Relaxed surfaces of CaGaN (P4/nmm)

Miller indices refer to the conventional cell with roughly a = 3.6 Å, c = 7.6 Å. A slab's termination, or an adsorbate's site, needn't be the most stable one. Unless it was free, the lattice is the bulk crystal's, which may come from another functional.

A (110) slab (10 Ca, 10 Ga and 10 N atoms), relaxed in r2SCAN:
30
Lattice="5.0372 0 0 0 7.5035 0 0 0 25.0945" pbc="T T F"
Ga 2.519 0.653 7.473
Ca 0 2.654 7.549
Ca 2.519 4.849 7.549
Ga 0 6.85 7.473
N 2.519 2.479 7.577
N 0 5.024 7.577
Ga 0 0.614 10.042
N 0 2.46 10.025
Ca 2.519 2.625 10.049
Ca 0 4.878 10.049
N 2.519 5.044 10.025
Ga 2.519 6.889 10.042
Ga 2.519 0.61 12.547
N 2.519 2.456 12.547
Ca 0 2.632 12.547
Ca 2.519 4.872 12.547
N 0 5.047 12.547
Ga 0 6.893 12.547
Ca 2.519 2.625 15.046
Ca 0 4.878 15.046
Ga 0 0.614 15.053
N 0 2.46 15.07
N 2.519 5.044 15.07
Ga 2.519 6.889 15.053
N 2.519 2.479 17.518
Ca 0 2.654 17.545
Ca 2.519 4.849 17.545
N 0 5.024 17.518
Ga 2.519 0.653 17.622
Ga 0 6.85 17.622
